Relaxed structures: Pm-3m SrMnO3(100) on Pnnm FeP2(101)

1 cell of SrMnO3(100) on 1 of FeP2(101), with [01-1] along [10-1]; the film is strained by +4.9% and +4.8% in the plane and −2.8% along its normal. The learned potential PET-MAD placed the film on the substrate, for up to three pairs of terminations. DFT then relaxed up to 6 Å on each side of the interface, with the rest of the substrate held and the rest of the film rigid, and the same atoms of each slab alone.

The interface (20 Fe, 12 Mn, 36 O, 40 P and 12 Sr atoms), relaxed in r2SCAN+rVV10:
120
Lattice="5.6158 0 0 0 5.6211 0 0 0 57.6" pbc="T T F"
P 5.399 3.595 6.727
P 2.589 4.847 6.725
Fe 3.391 2.865 7.071
Fe 0.584 5.574 7.068
P 4.145 0.76 7.209
P 1.336 2.056 7.209
P 4.111 3.536 8.966
P 1.305 4.899 8.964
Fe 4.841 0.008 9.374
Fe 2.03 2.805 9.373
P 2.793 0.748 9.753
P 5.598 2.064 9.754
P 2.808 3.545 11.311
P 0 4.886 11.311
Fe 3.544 0 11.717
Fe 0.736 2.811 11.717
P 1.471 0.735 12.123
P 4.279 2.076 12.123
P 1.499 3.545 13.686
P 4.307 4.886 13.686
Fe 2.235 0 14.091
Fe 5.043 2.811 14.091
P 0.163 0.735 14.497
P 2.971 2.076 14.497
P 0.191 3.545 16.06
P 2.999 4.886 16.06
Fe 0.927 0 16.465
Fe 3.735 2.811 16.465
P 4.47 0.735 16.87
P 1.662 2.076 16.87
P 4.498 3.545 18.434
P 1.69 4.886 18.434
Fe 5.234 0 18.839
Fe 2.426 2.811 18.839
P 3.162 0.735 19.245
P 0.354 2.076 19.245
P 3.19 3.545 20.808
P 0.382 4.886 20.808
Fe 3.925 0 21.213
Fe 1.117 2.811 21.213
P 1.853 0.735 21.619
P 4.661 2.076 21.619
P 1.881 3.545 23.182
P 4.689 4.886 23.182
Fe 2.617 0 23.587
Fe 5.425 2.811 23.587
P 0.555 0.728 23.99
P 3.363 2.082 23.991
P 0.59 3.549 25.564
P 3.398 4.884 25.567
Fe 4.175 2.822 25.961
Fe 1.365 5.609 25.957
P 4.886 0.764 26.264
P 2.075 2.046 26.259
Fe 2.785 2.795 28.136
P 4.833 3.483 28.111
P 2.021 4.922 28.103
Fe 5.589 5.608 28.137
P 3.605 0.809 28.798
P 0.8 1.969 28.798
O 3.739 0.92 30.414
O 0.935 1.867 30.415
Mn 2.512 3.07 30.698
Mn 5.321 5.342 30.696
O 4.121 3.967 30.891
O 1.315 4.443 30.888
O 5.362 0.201 32.573
O 2.554 2.59 32.573
Sr 2.64 0.025 32.66
Sr 5.449 2.768 32.661
O 1.135 4.249 34.333
O 3.942 4.163 34.333
Mn 5.502 0.016 34.41
Mn 2.694 2.779 34.41
O 1.16 1.358 34.48
O 3.969 1.434 34.481
O 2.593 2.802 36.264
Sr 5.401 2.802 36.264
Sr 2.593 5.612 36.264
O 5.401 5.612 36.264
O 1.189 1.397 38.105
O 3.997 1.397 38.105
Mn 2.593 2.802 38.105
O 1.189 4.207 38.105
O 3.997 4.207 38.105
Mn 5.401 5.612 38.105
O 2.593 2.802 39.947
Sr 5.401 2.802 39.947
Sr 2.593 5.612 39.947
O 5.401 5.612 39.947
O 1.189 1.397 41.788
O 3.997 1.397 41.788
Mn 2.593 2.802 41.788
O 1.189 4.207 41.788
O 3.997 4.207 41.788
Mn 5.401 5.612 41.788
O 2.593 2.802 43.63
Sr 5.401 2.802 43.63
Sr 2.593 5.612 43.63
O 5.401 5.612 43.63
O 1.189 1.397 45.472
O 3.997 1.397 45.472
Mn 2.593 2.802 45.472
O 1.189 4.207 45.472
O 3.997 4.207 45.472
Mn 5.401 5.612 45.472
O 2.592 2.804 47.32
Sr 5.4 2.803 47.286
Sr 2.589 5.612 47.288
O 5.404 5.611 47.321
O 1.191 1.397 49.147
O 3.998 1.393 49.145
O 3.998 4.205 49.148
Mn 2.594 2.799 49.191
O 1.191 4.206 49.151
Mn 5.401 5.609 49.192
Sr 5.405 2.801 50.815
Sr 2.598 5.615 50.816
O 2.596 2.795 51.013
O 5.399 5.612 51.016

The strained slab of Pm-3m SrMnO3(100) alone (12 Mn, 36 O and 12 Sr atoms), relaxed in r2SCAN+rVV10:
60
Lattice="5.6158 0 0 0 5.6211 0 0 0 34.56" pbc="T T F"
O 1.078 1.238 7.42
O 3.887 1.565 7.42
O 1.161 4.199 7.391
O 3.969 4.224 7.391
Mn 2.825 2.911 7.503
Mn 0.017 5.513 7.502
Sr 2.694 0.044 9.13
Sr 5.501 2.759 9.13
O 2.5 2.862 9.243
O 5.309 5.561 9.243
O 1.176 1.322 11.04
O 3.982 1.482 11.04
Mn 2.76 2.829 11.086
O 1.143 4.232 11.086
O 3.952 4.193 11.086
Mn 5.569 5.597 11.086
O 2.629 2.807 12.909
Sr 5.437 2.807 12.909
Sr 2.629 5.617 12.909
O 5.437 5.617 12.909
O 1.225 1.401 14.751
O 4.033 1.401 14.751
Mn 2.629 2.807 14.751
O 1.225 4.212 14.751
O 4.033 4.212 14.751
Mn 5.437 5.617 14.751
O 2.629 2.807 16.593
Sr 5.437 2.807 16.593
Sr 2.629 5.617 16.593
O 5.437 5.617 16.593
O 1.225 1.401 18.434
O 4.033 1.401 18.434
Mn 2.629 2.807 18.434
O 1.225 4.212 18.434
O 4.033 4.212 18.434
Mn 5.437 5.617 18.434
O 2.629 2.807 20.276
Sr 5.437 2.807 20.276
Sr 2.629 5.617 20.276
O 5.437 5.617 20.276
O 1.225 1.401 22.117
O 4.033 1.401 22.117
Mn 2.629 2.807 22.117
O 1.225 4.212 22.117
O 4.033 4.212 22.117
Mn 5.437 5.617 22.117
Sr 5.435 2.808 23.932
Sr 2.625 5.617 23.933
O 2.628 2.809 23.966
O 5.439 5.616 23.967
O 1.226 1.402 25.793
O 4.033 1.398 25.791
Mn 2.629 2.803 25.837
O 1.227 4.211 25.797
O 4.033 4.21 25.794
Mn 5.437 5.614 25.838
Sr 5.44 2.806 27.461
Sr 2.633 5.62 27.461
O 2.631 2.8 27.659
O 5.434 5.617 27.661

The strained slab of Pm-3m SrMnO3(100) alone (12 Mn, 36 O and 12 Sr atoms), relaxed in r2SCAN+rVV10:
60
Lattice="5.6158 0 0 0 5.6211 0 0 0 34.56" pbc="T T F"
O 0.458 2.376 6.884
O 3.265 5.186 6.884
Sr 3.266 2.376 7.119
Sr 0.458 5.186 7.119
O 1.861 0.971 8.739
O 4.67 0.971 8.739
Mn 0.458 2.375 8.705
O 1.862 3.782 8.739
O 4.669 3.781 8.739
Mn 3.265 5.185 8.705
O 0.459 2.375 10.606
O 3.267 5.186 10.606
Sr 3.267 2.375 10.654
Sr 0.459 5.186 10.654
O 1.863 0.969 12.436
O 4.671 0.969 12.436
Mn 0.459 2.374 12.436
O 1.863 3.78 12.436
O 4.671 3.78 12.436
Mn 3.267 5.185 12.436
O 0.459 2.374 14.277
Sr 3.267 2.374 14.277
Sr 0.459 5.185 14.277
O 3.267 5.185 14.277
O 1.863 0.969 16.119
O 4.671 0.969 16.119
Mn 0.459 2.374 16.119
O 1.863 3.78 16.119
O 4.671 3.78 16.119
Mn 3.267 5.185 16.119
O 0.459 2.374 17.96
Sr 3.267 2.374 17.96
Sr 0.459 5.185 17.96
O 3.267 5.185 17.96
O 1.863 0.969 19.802
O 4.671 0.969 19.802
Mn 0.459 2.374 19.802
O 1.863 3.78 19.802
O 4.671 3.78 19.802
Mn 3.267 5.185 19.802
O 0.459 2.374 21.644
Sr 3.267 2.374 21.644
Sr 0.459 5.185 21.644
O 3.267 5.185 21.644
O 4.789 0.974 23.312
O 4.551 3.783 23.318
Mn 0.204 2.46 23.534
Mn 3.523 5.272 23.533
O 2.039 0.577 23.756
O 1.686 3.39 23.758
O 5.47 2.383 25.411
O 3.876 5.205 25.41
Sr 2.918 2.183 25.57
Sr 0.812 4.992 25.572
Mn 5.576 2.076 27.207
Mn 3.771 4.891 27.206
O 1.404 1.204 27.262
O 2.326 4.018 27.258
O 4.228 0.941 27.667
O 5.116 3.751 27.66
